Relaxed structures from a DFT study of Cl at the coincidence interface of Mo(110) with N-terminated TiN(111)

They can include metastable forms and reference structures, such as a clean host or a free molecule. Learned potentials proposed many of the starting structures, and made any amorphous part.

A slab (ClMo83N52Ti39), relaxed in r2SCAN with the first 40 atoms held:
175
Lattice="7.2762 2.5725 0 -1.819 12.8626 0 0 0 32.88" pbc="T T F"
Ti 1.447 0.794 12.41
Ti 2.827 3.326 12.444
Ti 5.783 3.336 12.438
Ti 1.125 11.125 12.406
Ti 4.052 11.103 12.439
Ti 2.544 13.684 12.387
Ti 5.472 13.695 12.376
Ti -0.108 3.313 12.483
Ti 4.223 5.902 12.506
Ti -0.28 8.522 12.495
Ti 5.615 8.504 12.55
Ti 1.272 5.947 12.568
Ti 2.655 8.497 12.605
N 1.364 2.379 13.618
N 4.292 2.438 13.577
N 1.12 12.862 13.637
N 5.439 15.36 13.578
N 2.763 4.922 13.72
N 5.657 4.893 13.733
N -0.326 10.363 13.742
N 4.077 12.933 13.737
N -0.099 4.889 13.768
N 4.308 7.502 13.803
N 2.532 10.395 13.789
N 5.403 10.395 13.829
N 1.118 7.726 13.937
Mo 1.327 3.854 15.044
Mo 4.039 3.883 15.068
Mo 5.771 6.43 15.09
Mo 2.882 6.502 15.072
Mo 1.113 11.383 15.127
Mo 5.624 13.909 15.115
Mo 2.06 1.147 15.241
Mo 6.667 3.719 15.226
Mo -0.511 8.806 15.199
Mo 3.935 11.397 15.161
Mo 2.918 13.994 15.183
Mo 0.17 6.25 15.302
Mo 4.79 8.903 15.285
Mo 2.164 9.014 15.379
N 1.363 2.516 6.519
N 4.303 2.508 6.506
N 5.699 5.094 6.538
N -0.303 10.194 6.532
N 1.09 12.778 6.503
N 4.032 12.771 6.515
N 5.425 15.36 6.5
N -0.176 5.085 6.577
N 2.76 5.092 6.558
N 1.231 7.635 6.587
N 4.165 7.645 6.587
N 2.636 10.193 6.555
N 5.572 10.198 6.574
Ti -0.104 1.63 7.282
Ti 2.834 1.625 7.273
Ti 1.299 4.21 7.33
Ti 4.235 4.208 7.303
Ti 1.163 9.346 7.35
Ti -0.384 11.911 7.28
Ti 2.557 11.912 7.297
Ti 5.499 11.915 7.321
Ti 3.953 14.485 7.273
Ti -0.235 6.781 7.384
Ti 2.702 6.784 7.378
Ti 5.639 6.787 7.359
Ti 4.104 9.349 7.372
N 1.432 0.797 8.807
N 2.82 3.378 8.849
N 5.766 3.375 8.822
N 1.159 11.055 8.845
N 2.554 13.647 8.806
N 5.497 13.635 8.82
N -0.118 3.372 8.877
N 1.287 5.933 8.917
N 4.218 5.938 8.901
N -0.246 8.485 8.899
N 2.691 8.492 8.92
N 5.625 8.498 8.921
N 4.093 11.053 8.873
Ti 1.372 2.464 9.945
Ti 5.439 15.339 9.95
Ti 4.321 2.474 9.951
Ti 5.705 5.048 9.968
Ti 2.76 5.055 10.002
Ti -0.303 10.201 9.984
Ti 2.642 10.196 10.017
Ti 5.59 10.205 10.049
Ti 1.105 12.769 9.954
Ti 4.034 12.773 9.964
Ti -0.167 5.066 10.06
Ti 1.248 7.635 10.095
Ti 4.176 7.643 10.089
N -0.066 1.634 11.196
N 2.874 1.64 11.173
N 4.273 4.204 11.227
N -0.345 11.934 11.176
N 2.589 11.936 11.207
N 5.526 11.935 11.243
N 3.993 14.505 11.169
N 1.329 4.203 11.272
N -0.211 6.778 11.333
N 2.728 6.773 11.337
N 5.67 6.769 11.3
N 1.194 9.359 11.294
N 4.12 9.353 11.33
Mo 2.981 2.508 17.338
Mo 5.728 2.491 17.34
Mo 0.258 2.513 17.376
Mo 2.098 5.075 17.389
Mo 4.807 5.093 17.382
Mo -0.624 12.758 17.373
Mo 2.094 12.764 17.406
Mo 4.815 12.764 17.416
Mo -0.646 5.049 17.469
Mo 1.177 7.625 17.493
Mo 3.908 7.62 17.485
Mo 0.254 10.21 17.453
Mo 2.999 10.23 17.517
Mo 5.719 10.218 17.492
Mo 2.083 1.21 19.626
Mo 1.199 3.776 19.636
Mo 3.924 3.779 19.625
Mo 6.643 3.781 19.619
Mo 2.977 14.074 19.643
Mo 0.274 6.341 19.684
Mo 3.008 6.344 19.665
Mo 5.74 6.34 19.657
Mo -0.658 8.918 19.675
Mo 2.078 8.925 19.695
Mo 4.817 8.915 19.697
Mo -1.579 11.506 19.652
Mo 1.145 11.501 19.661
Mo 3.882 11.506 19.679
Mo 0.261 2.489 21.863
Mo 2.978 2.498 21.871
Mo 5.711 2.489 21.885
Mo -0.638 5.061 21.89
Mo 2.093 5.053 21.888
Mo 4.815 5.06 21.867
Mo 1.178 7.634 21.898
Mo 3.909 7.633 21.897
Mo 0.265 10.222 21.884
Mo 2.996 10.212 21.887
Mo 5.721 10.221 21.904
Mo -0.65 12.793 21.865
Mo 2.085 12.808 21.878
Mo 4.821 12.792 21.879
Mo 2.108 1.198 24.107
Mo 1.198 3.789 24.108
Mo 3.942 3.77 24.129
Mo 6.655 3.795 24.066
Mo 0.265 6.352 24.143
Mo 3.003 6.351 24.14
Mo -0.677 8.925 24.124
Mo 4.806 8.922 24.144
Mo -1.578 11.536 24.139
Mo 1.156 11.483 24.057
Mo 3.858 11.519 24.136
Mo 3.001 14.079 24.079
Mo 5.747 6.349 24.15
Mo 2.06 8.923 24.156
Mo 0.386 2.447 26.223
Mo 3.078 2.576 26.212
Mo 2.119 5.067 26.236
Mo 4.879 5.079 26.207
Mo 0.137 10.231 26.239
Mo 2.937 10.171 26.222
Mo 5.675 10.214 26.24
Mo 4.654 12.697 26.239
Mo -0.622 5.049 26.258
Mo 1.149 7.643 26.263
Mo 3.903 7.64 26.261
Mo 0.648 12.711 26.396
Mo 5.435 15.356 26.432
Cl 2.629 13.783 27.725

A slab (ClMo83N52Ti39), relaxed in r2SCAN with the first 40 atoms held:
175
Lattice="7.2762 2.5725 0 -1.819 12.8626 0 0 0 32.88" pbc="T T F"
Ti 1.447 0.794 12.41
Ti 2.827 3.326 12.444
Ti 5.783 3.336 12.438
Ti 1.125 11.125 12.406
Ti 4.052 11.103 12.439
Ti 2.544 13.684 12.387
Ti 5.472 13.695 12.376
Ti -0.108 3.313 12.483
Ti 4.223 5.902 12.506
Ti -0.28 8.522 12.495
Ti 5.615 8.504 12.55
Ti 1.272 5.947 12.568
Ti 2.655 8.497 12.605
N 1.364 2.379 13.618
N 4.292 2.438 13.577
N 1.12 12.862 13.637
N 5.439 15.36 13.578
N 2.763 4.922 13.72
N 5.657 4.893 13.733
N -0.326 10.363 13.742
N 4.077 12.933 13.737
N -0.099 4.889 13.768
N 4.308 7.502 13.803
N 2.532 10.395 13.789
N 5.403 10.395 13.829
N 1.118 7.726 13.937
Mo 1.327 3.854 15.044
Mo 4.039 3.883 15.068
Mo 5.771 6.43 15.09
Mo 2.882 6.502 15.072
Mo 1.113 11.383 15.127
Mo 5.624 13.909 15.115
Mo 2.06 1.147 15.241
Mo 6.667 3.719 15.226
Mo -0.511 8.806 15.199
Mo 3.935 11.397 15.161
Mo 2.918 13.994 15.183
Mo 0.17 6.25 15.302
Mo 4.79 8.903 15.285
Mo 2.164 9.014 15.379
N 1.363 2.517 6.519
N 4.303 2.508 6.507
N 5.698 5.094 6.538
N -0.303 10.194 6.533
N 1.09 12.778 6.503
N 4.032 12.771 6.515
N 5.425 15.36 6.5
N -0.176 5.085 6.577
N 2.76 5.092 6.558
N 1.231 7.635 6.588
N 4.165 7.645 6.587
N 2.636 10.193 6.556
N 5.572 10.198 6.575
Ti -0.105 1.63 7.283
Ti 2.834 1.625 7.273
Ti 1.299 4.21 7.331
Ti 4.235 4.208 7.304
Ti -0.384 11.911 7.28
Ti 2.557 11.912 7.297
Ti 5.498 11.915 7.322
Ti 3.953 14.485 7.274
Ti -0.235 6.781 7.385
Ti 2.702 6.784 7.379
Ti 5.639 6.787 7.36
Ti 1.163 9.346 7.35
Ti 4.104 9.349 7.372
N 1.432 0.797 8.808
N 2.82 3.378 8.849
N 5.766 3.375 8.823
N 1.159 11.055 8.845
N 2.554 13.647 8.806
N 5.497 13.635 8.82
N -0.118 3.372 8.877
N 1.287 5.933 8.917
N 4.218 5.938 8.902
N -0.246 8.485 8.899
N 2.691 8.492 8.92
N 5.625 8.498 8.921
N 4.093 11.053 8.874
Ti 1.372 2.463 9.946
Ti 5.439 15.338 9.95
Ti 4.321 2.474 9.951
Ti 5.705 5.048 9.968
Ti 2.76 5.054 10.002
Ti -0.303 10.201 9.984
Ti 2.642 10.195 10.018
Ti 5.59 10.204 10.05
Ti 1.105 12.768 9.954
Ti 4.034 12.772 9.964
Ti -0.168 5.066 10.06
Ti 1.248 7.634 10.095
Ti 4.176 7.643 10.089
N -0.066 1.634 11.197
N 2.874 1.64 11.174
N 4.272 4.204 11.227
N -0.345 11.934 11.176
N 2.589 11.936 11.207
N 5.525 11.935 11.243
N 3.993 14.505 11.169
N 1.329 4.203 11.272
N -0.211 6.778 11.333
N 2.729 6.773 11.337
N 5.67 6.769 11.3
N 1.194 9.359 11.295
N 4.12 9.353 11.33
Mo 2.98 2.513 17.341
Mo 5.729 2.493 17.34
Mo 0.258 2.517 17.376
Mo 2.099 5.079 17.386
Mo 4.807 5.098 17.38
Mo -0.623 12.757 17.378
Mo 2.092 12.765 17.407
Mo 4.812 12.765 17.419
Mo -0.647 5.053 17.473
Mo 1.178 7.628 17.496
Mo 3.908 7.624 17.483
Mo 0.25 10.211 17.452
Mo 2.996 10.232 17.518
Mo 5.719 10.22 17.491
Mo 2.082 1.214 19.616
Mo 1.196 3.776 19.643
Mo 3.923 3.778 19.625
Mo 6.641 3.786 19.615
Mo 2.975 14.076 19.638
Mo 0.273 6.345 19.682
Mo 3.005 6.346 19.67
Mo 5.736 6.345 19.653
Mo -0.659 8.924 19.676
Mo 2.072 8.931 19.696
Mo 4.814 8.925 19.703
Mo -1.578 11.507 19.651
Mo 1.148 11.507 19.668
Mo 3.885 11.511 19.673
Mo 0.271 2.491 21.862
Mo 2.993 2.503 21.874
Mo 5.713 2.495 21.882
Mo -0.635 5.065 21.892
Mo 2.093 5.064 21.878
Mo 4.821 5.065 21.875
Mo 1.175 7.642 21.903
Mo 3.907 7.639 21.884
Mo 0.262 10.236 21.897
Mo 2.989 10.221 21.896
Mo 5.724 10.22 21.902
Mo -0.653 12.798 21.873
Mo 2.073 12.806 21.879
Mo 4.806 12.796 21.882
Mo 2.107 1.202 24.116
Mo 1.175 3.783 24.115
Mo 3.905 3.783 24.116
Mo 6.633 3.783 24.104
Mo 5.721 6.348 24.112
Mo 2.995 6.363 24.138
Mo -0.642 8.93 24.141
Mo 2.095 8.944 24.114
Mo 4.824 8.925 24.138
Mo -1.556 11.511 24.111
Mo 1.165 11.513 24.132
Mo 3.869 11.53 24.124
Mo 2.993 14.078 24.117
Mo 0.273 6.352 24.156
Mo 0.304 2.533 26.239
Mo 2.98 2.54 26.227
Mo 5.796 2.545 26.198
Mo 4.86 5.09 26.245
Mo 3.84 7.657 26.245
Mo 0.198 10.204 26.204
Mo 3.004 10.157 26.22
Mo -0.673 12.801 26.206
Mo 4.851 12.804 26.216
Mo -0.59 5.043 26.293
Mo 2.192 4.993 26.255
Mo 1.167 7.625 26.301
Mo 5.601 10.269 26.287
Cl -0.339 6.769 28.181

A slab (ClMo82N52Ti39), relaxed in r2SCAN with the first 40 atoms held:
174
Lattice="7.2762 2.5725 0 -1.819 12.8626 0 0 0 32.88" pbc="T T F"
Ti 1.447 0.794 12.41
Ti 2.827 3.326 12.444
Ti 5.783 3.336 12.438
Ti 1.125 11.125 12.406
Ti 4.052 11.103 12.439
Ti 2.544 13.684 12.387
Ti 5.472 13.695 12.376
Ti -0.108 3.313 12.483
Ti 4.223 5.902 12.506
Ti -0.28 8.522 12.495
Ti 5.615 8.504 12.55
Ti 1.272 5.947 12.568
Ti 2.655 8.497 12.605
N 1.364 2.379 13.618
N 4.292 2.438 13.577
N 1.12 12.862 13.637
N 5.439 15.36 13.578
N 2.763 4.922 13.72
N 5.657 4.893 13.733
N -0.326 10.363 13.742
N 4.077 12.933 13.737
N -0.099 4.889 13.768
N 4.308 7.502 13.803
N 2.532 10.395 13.789
N 5.403 10.395 13.829
N 1.118 7.726 13.937
Mo 1.327 3.854 15.044
Mo 4.039 3.883 15.068
Mo 5.771 6.43 15.09
Mo 2.882 6.502 15.072
Mo 1.113 11.383 15.127
Mo 5.624 13.909 15.115
Mo 2.06 1.147 15.241
Mo 6.667 3.719 15.226
Mo -0.511 8.806 15.199
Mo 3.935 11.397 15.161
Mo 2.918 13.994 15.183
Mo 0.17 6.25 15.302
Mo 4.79 8.903 15.285
Mo 2.164 9.014 15.379
Cl -0.148 1.665 3.417
Ti -0.126 1.64 5.618
N 1.365 2.503 6.378
N 5.684 5.09 6.415
N 5.415 15.344 6.37
N 4.283 2.499 6.512
N -0.304 10.215 6.542
N 1.084 12.786 6.507
N 4.028 12.796 6.536
N -0.167 5.074 6.581
N 2.758 5.058 6.579
N 1.235 7.633 6.601
N 4.18 7.624 6.6
N 2.645 10.202 6.569
N 5.581 10.2 6.585
Ti -0.422 11.956 7.25
Ti 2.767 1.624 7.253
Ti 1.281 4.14 7.299
Ti 4.283 4.198 7.286
Ti 5.667 6.732 7.329
Ti 2.562 11.925 7.313
Ti 5.498 11.927 7.325
Ti 3.966 14.543 7.261
Ti -0.228 6.779 7.394
Ti 2.707 6.759 7.383
Ti 4.114 9.336 7.374
Ti 1.164 9.356 7.351
N 2.789 3.355 8.83
N 2.554 13.636 8.821
N 5.497 13.656 8.801
N 1.482 0.759 8.851
N 5.712 3.346 8.867
N -0.126 3.428 8.929
N 1.29 5.939 8.929
N 4.23 5.918 8.879
N -0.242 8.489 8.899
N 2.7 8.487 8.924
N 5.625 8.506 8.93
N 1.172 11.045 8.856
N 4.098 11.056 8.876
Ti 1.343 2.434 9.873
Ti 4.305 2.444 9.948
Ti 5.72 5.009 9.895
Ti 5.432 15.351 9.893
Ti 2.754 5.041 9.999
Ti -0.296 10.201 9.988
Ti 2.649 10.191 10.021
Ti 5.592 10.21 10.047
Ti 1.112 12.747 9.955
Ti 4.036 12.774 9.972
Ti -0.167 5.065 10.058
Ti 1.258 7.633 10.095
Ti 4.186 7.639 10.085
N -0.07 1.631 11.181
N 2.862 1.641 11.178
N 4.272 4.204 11.22
N -0.351 11.935 11.175
N 2.594 11.934 11.215
N 5.528 11.937 11.243
N 3.998 14.507 11.166
N 1.329 4.202 11.274
N -0.209 6.782 11.339
N 2.732 6.767 11.333
N 5.666 6.767 11.304
N 4.125 9.348 11.33
N 1.196 9.359 11.296
Mo 2.981 2.51 17.343
Mo 5.731 2.491 17.342
Mo 0.261 2.513 17.374
Mo 2.102 5.076 17.386
Mo 4.81 5.094 17.379
Mo -0.621 12.756 17.379
Mo 2.095 12.763 17.409
Mo 4.813 12.765 17.422
Mo -0.646 5.052 17.47
Mo 1.18 7.63 17.497
Mo 3.912 7.622 17.478
Mo 0.249 10.213 17.452
Mo 2.995 10.234 17.519
Mo 5.72 10.22 17.492
Mo 2.089 1.211 19.614
Mo 1.198 3.771 19.64
Mo 3.927 3.772 19.624
Mo 6.649 3.776 19.617
Mo 5.74 6.341 19.648
Mo 2.979 14.071 19.641
Mo 0.276 6.345 19.679
Mo 3.01 6.342 19.66
Mo -0.661 8.929 19.673
Mo 2.071 8.93 19.688
Mo 4.811 8.928 19.7
Mo -1.575 11.503 19.661
Mo 1.149 11.509 19.679
Mo 3.887 11.511 19.68
Mo 0.277 2.487 21.86
Mo 2.991 2.491 21.872
Mo 5.713 2.488 21.89
Mo -0.633 5.06 21.869
Mo 2.101 5.059 21.859
Mo 4.825 5.057 21.858
Mo 1.179 7.645 21.884
Mo 3.912 7.638 21.877
Mo 0.267 10.232 21.908
Mo 3 10.235 21.909
Mo 5.73 10.224 21.891
Mo -0.657 12.787 21.896
Mo 2.076 12.806 21.893
Mo 4.807 12.793 21.898
Mo 2.093 1.184 24.133
Mo 1.164 3.783 24.1
Mo 3.885 3.779 24.11
Mo 6.613 3.786 24.108
Mo 3.008 6.347 24.109
Mo 0.291 6.35 24.104
Mo 5.727 6.356 24.108
Mo 2.107 8.925 24.121
Mo 4.839 8.93 24.12
Mo -0.654 8.962 24.144
Mo 3.886 11.513 24.136
Mo 3.01 14.069 24.127
Mo -1.573 11.501 24.151
Mo 1.191 11.507 24.158
Mo -0.675 12.805 26.149
Mo 0.297 2.549 26.235
Mo 2.966 2.593 26.201
Mo 5.743 2.617 26.169
Mo 4.866 5.076 26.24
Mo 1.158 7.595 26.233
Mo 3.872 7.638 26.241
Mo 2.983 10.097 26.174
Mo 5.763 10.123 26.205
Mo 0.294 10.211 26.154
Mo -0.645 5.07 26.254
Mo 2.107 5.069 26.252

A slab (Mo83N52Ti39), relaxed in r2SCAN with the first 40 atoms held:
174
Lattice="7.2762 2.5725 0 -1.819 12.8626 0 0 0 32.88" pbc="T T F"
Ti 1.447 0.794 12.41
Ti 2.827 3.326 12.444
Ti 5.783 3.336 12.438
Ti 1.125 11.125 12.406
Ti 4.052 11.103 12.439
Ti 2.544 13.684 12.387
Ti 5.472 13.695 12.376
Ti -0.108 3.313 12.483
Ti 4.223 5.902 12.506
Ti -0.28 8.522 12.495
Ti 5.615 8.504 12.55
Ti 1.272 5.947 12.568
Ti 2.655 8.497 12.605
N 1.364 2.379 13.618
N 4.292 2.438 13.577
N 1.12 12.862 13.637
N 5.439 15.36 13.578
N 2.763 4.922 13.72
N 5.657 4.893 13.733
N -0.326 10.363 13.742
N 4.077 12.933 13.737
N -0.099 4.889 13.768
N 4.308 7.502 13.803
N 2.532 10.395 13.789
N 5.403 10.395 13.829
N 1.118 7.726 13.937
Mo 1.327 3.854 15.044
Mo 4.039 3.883 15.068
Mo 5.771 6.43 15.09
Mo 2.882 6.502 15.072
Mo 1.113 11.383 15.127
Mo 5.624 13.909 15.115
Mo 2.06 1.147 15.241
Mo 6.667 3.719 15.226
Mo -0.511 8.806 15.199
Mo 3.935 11.397 15.161
Mo 2.918 13.994 15.183
Mo 0.17 6.25 15.302
Mo 4.79 8.903 15.285
Mo 2.164 9.014 15.379
Ti -0.121 1.641 5.743
N 1.355 2.498 6.384
N 5.696 5.076 6.423
N 5.416 15.361 6.377
N 4.274 2.492 6.52
N -0.298 10.225 6.544
N 1.089 12.784 6.513
N 4.029 12.809 6.537
N 2.759 5.047 6.583
N -0.165 5.074 6.585
N 1.244 7.631 6.598
N 4.192 7.619 6.601
N 2.65 10.202 6.568
N 5.584 10.205 6.583
Ti 2.781 1.603 7.298
Ti 1.278 4.163 7.339
Ti 4.261 4.184 7.325
Ti -0.402 11.939 7.286
Ti 2.57 11.917 7.332
Ti 5.502 11.928 7.337
Ti 3.95 14.529 7.301
Ti -0.225 6.788 7.407
Ti 2.711 6.763 7.397
Ti 5.665 6.754 7.364
Ti 4.119 9.34 7.385
Ti 1.173 9.353 7.364
N 1.484 0.762 8.849
N 2.793 3.357 8.822
N 1.167 11.052 8.842
N 2.552 13.643 8.805
N 5.495 13.66 8.794
N 5.711 3.349 8.865
N -0.124 3.43 8.926
N 1.291 5.935 8.913
N 4.232 5.916 8.872
N -0.244 8.49 8.887
N 2.698 8.488 8.911
N 5.626 8.501 8.914
N 4.097 11.059 8.864
Ti 1.346 2.443 9.896
Ti 5.723 5.015 9.912
Ti 5.433 15.363 9.908
Ti 4.306 2.458 9.972
Ti 2.757 5.051 10.02
Ti -0.298 10.204 9.995
Ti 2.647 10.193 10.028
Ti 1.114 12.756 9.969
Ti 4.036 12.78 9.98
Ti -0.167 5.07 10.071
Ti 1.255 7.634 10.1
Ti 4.183 7.641 10.096
Ti 5.59 10.209 10.055
N -0.069 1.631 11.185
N 2.862 1.642 11.182
N 4.273 4.206 11.223
N -0.351 11.935 11.176
N 2.595 11.933 11.215
N 5.528 11.937 11.243
N 4 14.507 11.17
N 1.33 4.202 11.276
N -0.21 6.784 11.338
N 2.731 6.77 11.334
N 5.666 6.767 11.304
N 4.122 9.35 11.33
N 1.195 9.36 11.296
Mo 2.98 2.509 17.341
Mo 5.729 2.49 17.342
Mo 0.258 2.511 17.377
Mo 2.1 5.074 17.387
Mo 4.808 5.093 17.38
Mo -0.624 12.753 17.377
Mo 2.092 12.762 17.409
Mo 4.812 12.762 17.419
Mo -0.647 5.048 17.471
Mo 1.178 7.624 17.494
Mo 3.909 7.62 17.481
Mo 0.25 10.208 17.452
Mo 2.996 10.229 17.518
Mo 5.719 10.216 17.492
Mo 2.082 1.207 19.62
Mo 1.196 3.767 19.642
Mo 3.923 3.771 19.626
Mo 6.641 3.777 19.614
Mo 2.975 14.07 19.64
Mo 0.275 6.337 19.678
Mo 3.006 6.339 19.666
Mo 5.736 6.337 19.653
Mo -0.66 8.921 19.674
Mo 2.072 8.926 19.694
Mo 4.814 8.918 19.699
Mo -1.579 11.502 19.654
Mo 1.147 11.503 19.669
Mo 3.883 11.506 19.674
Mo 0.27 2.483 21.868
Mo 2.992 2.492 21.875
Mo 5.711 2.488 21.889
Mo -0.635 5.056 21.883
Mo 2.095 5.054 21.875
Mo 4.822 5.054 21.873
Mo 1.176 7.635 21.895
Mo 3.907 7.631 21.886
Mo 0.263 10.228 21.902
Mo 2.987 10.214 21.896
Mo 5.722 10.216 21.891
Mo -0.657 12.791 21.879
Mo 2.073 12.796 21.885
Mo 4.803 12.79 21.883
Mo 2.106 1.192 24.124
Mo 1.173 3.771 24.11
Mo 3.899 3.776 24.128
Mo 6.629 3.774 24.113
Mo 0.275 6.342 24.129
Mo 2.998 6.346 24.127
Mo 5.721 6.352 24.126
Mo -0.649 8.928 24.123
Mo 2.084 8.924 24.136
Mo 4.817 8.925 24.118
Mo -1.559 11.5 24.123
Mo 1.167 11.504 24.135
Mo 3.871 11.517 24.134
Mo 2.991 14.066 24.125
Mo 0.301 2.505 26.237
Mo 2.977 2.55 26.218
Mo 5.782 2.528 26.207
Mo -0.639 5.062 26.243
Mo 4.84 5.079 26.246
Mo 1.154 7.626 26.245
Mo 0.197 10.18 26.211
Mo 3.01 10.155 26.224
Mo 5.687 10.203 26.237
Mo -0.686 12.786 26.211
Mo 4.84 12.776 26.215
Mo 2.121 5.045 26.254
Mo 3.878 7.657 26.254

A slab (ClMo82N52Ti39), relaxed in r2SCAN with the first 40 atoms held:
174
Lattice="7.2762 2.5725 0 -1.819 12.8626 0 0 0 32.88" pbc="T T F"
Ti 1.447 0.794 12.41
Ti 2.827 3.326 12.444
Ti 5.783 3.336 12.438
Ti 1.125 11.125 12.406
Ti 4.052 11.103 12.439
Ti 2.544 13.684 12.387
Ti 5.472 13.695 12.376
Ti -0.108 3.313 12.483
Ti 4.223 5.902 12.506
Ti -0.28 8.522 12.495
Ti 5.615 8.504 12.55
Ti 1.272 5.947 12.568
Ti 2.655 8.497 12.605
N 1.364 2.379 13.618
N 4.292 2.438 13.577
N 1.12 12.862 13.637
N 5.439 15.36 13.578
N 2.763 4.922 13.72
N 5.657 4.893 13.733
N -0.326 10.363 13.742
N 4.077 12.933 13.737
N -0.099 4.889 13.768
N 4.308 7.502 13.803
N 2.532 10.395 13.789
N 5.403 10.395 13.829
N 1.118 7.726 13.937
Mo 1.327 3.854 15.044
Mo 4.039 3.883 15.068
Mo 5.771 6.43 15.09
Mo 2.882 6.502 15.072
Mo 1.113 11.383 15.127
Mo 5.624 13.909 15.115
Mo 2.06 1.147 15.241
Mo 6.667 3.719 15.226
Mo -0.511 8.806 15.199
Mo 3.935 11.397 15.161
Mo 2.918 13.994 15.183
Mo 0.17 6.25 15.302
Mo 4.79 8.903 15.285
Mo 2.164 9.014 15.379
N 1.363 2.516 6.519
N 4.303 2.508 6.507
N 5.699 5.094 6.538
N -0.303 10.194 6.533
N 1.09 12.778 6.503
N 4.032 12.771 6.515
N 5.425 15.36 6.5
N -0.176 5.085 6.577
N 2.761 5.092 6.558
N 1.231 7.635 6.587
N 4.165 7.645 6.587
N 2.636 10.193 6.555
N 5.572 10.198 6.574
Ti -0.104 1.63 7.283
Ti 2.834 1.625 7.273
Ti 1.299 4.21 7.33
Ti 4.235 4.208 7.303
Ti -0.384 11.911 7.28
Ti 2.557 11.912 7.297
Ti 5.499 11.915 7.321
Ti 3.953 14.485 7.273
Ti -0.234 6.781 7.385
Ti 2.702 6.784 7.378
Ti 5.639 6.787 7.359
Ti 1.163 9.346 7.35
Ti 4.104 9.349 7.372
N 1.432 0.797 8.807
N 2.819 3.378 8.849
N 5.766 3.375 8.822
N 1.159 11.055 8.845
N 2.554 13.647 8.806
N 5.497 13.635 8.82
N -0.117 3.372 8.877
N 1.288 5.933 8.917
N 4.218 5.938 8.902
N -0.246 8.486 8.899
N 2.691 8.491 8.92
N 5.625 8.498 8.921
N 4.093 11.053 8.873
Ti 1.372 2.464 9.946
Ti 5.44 15.339 9.95
Ti 4.321 2.474 9.951
Ti 5.705 5.047 9.968
Ti 2.76 5.055 10.001
Ti -0.303 10.2 9.984
Ti 2.643 10.196 10.017
Ti 1.105 12.768 9.954
Ti 4.034 12.773 9.964
Ti -0.168 5.066 10.06
Ti 1.249 7.634 10.095
Ti 4.177 7.642 10.088
Ti 5.591 10.204 10.05
N -0.066 1.634 11.197
N 2.874 1.64 11.173
N 4.272 4.203 11.227
N -0.345 11.934 11.176
N 2.589 11.936 11.207
N 5.526 11.935 11.243
N 3.993 14.505 11.169
N 1.329 4.204 11.272
N -0.211 6.778 11.333
N 2.729 6.773 11.337
N 5.67 6.769 11.3
N 1.194 9.359 11.295
N 4.12 9.353 11.33
Mo 2.982 2.506 17.341
Mo 5.731 2.488 17.34
Mo 0.263 2.512 17.372
Mo 2.098 5.075 17.384
Mo 4.808 5.089 17.385
Mo -0.624 12.757 17.377
Mo 2.094 12.76 17.407
Mo 4.814 12.761 17.423
Mo -0.649 5.05 17.471
Mo 1.177 7.628 17.5
Mo 3.911 7.617 17.478
Mo 0.252 10.211 17.454
Mo 2.997 10.23 17.517
Mo 5.717 10.216 17.49
Mo 2.087 1.21 19.621
Mo 1.201 3.77 19.634
Mo 3.926 3.773 19.612
Mo 6.644 3.772 19.625
Mo 2.979 14.071 19.642
Mo 0.273 6.343 19.68
Mo 3.01 6.338 19.663
Mo 5.746 6.335 19.651
Mo -0.658 8.93 19.683
Mo 2.076 8.92 19.686
Mo 4.81 8.924 19.701
Mo -1.58 11.502 19.651
Mo 1.145 11.5 19.668
Mo 3.885 11.507 19.683
Mo 0.26 2.476 21.87
Mo 2.991 2.485 21.876
Mo 5.717 2.491 21.882
Mo 2.094 5.046 21.862
Mo 4.82 5.047 21.869
Mo -0.637 5.055 21.877
Mo 1.175 7.641 21.879
Mo 3.911 7.628 21.878
Mo 0.258 10.216 21.892
Mo 2.992 10.23 21.91
Mo 5.718 10.217 21.894
Mo -0.658 12.777 21.888
Mo 2.086 12.798 21.886
Mo 4.805 12.79 21.897
Mo 2.089 1.233 24.063
Mo 1.167 3.775 24.102
Mo 3.935 3.766 24.118
Mo 6.642 3.757 24.139
Mo 2.995 6.338 24.097
Mo 5.726 6.346 24.124
Mo 0.277 6.351 24.103
Mo -0.662 8.945 24.149
Mo 2.101 8.925 24.12
Mo 4.821 8.923 24.13
Mo -1.564 11.528 24.128
Mo 1.149 11.526 24.148
Mo 3.001 14.063 24.129
Mo 3.898 11.514 24.157
Mo 0.33 2.481 26.193
Mo 2.935 2.49 26.17
Mo -0.641 5.107 26.241
Mo 2.088 5.059 26.226
Mo 4.82 5.142 26.205
Mo 1.187 7.616 26.235
Mo 3.908 7.583 26.242
Mo 5.736 10.114 26.223
Mo 2.93 10.162 26.2
Mo 1.935 12.797 26.178
Mo 0.301 10.113 26.261
Mo -0.619 12.78 26.282
Cl -1.096 11.147 28.023
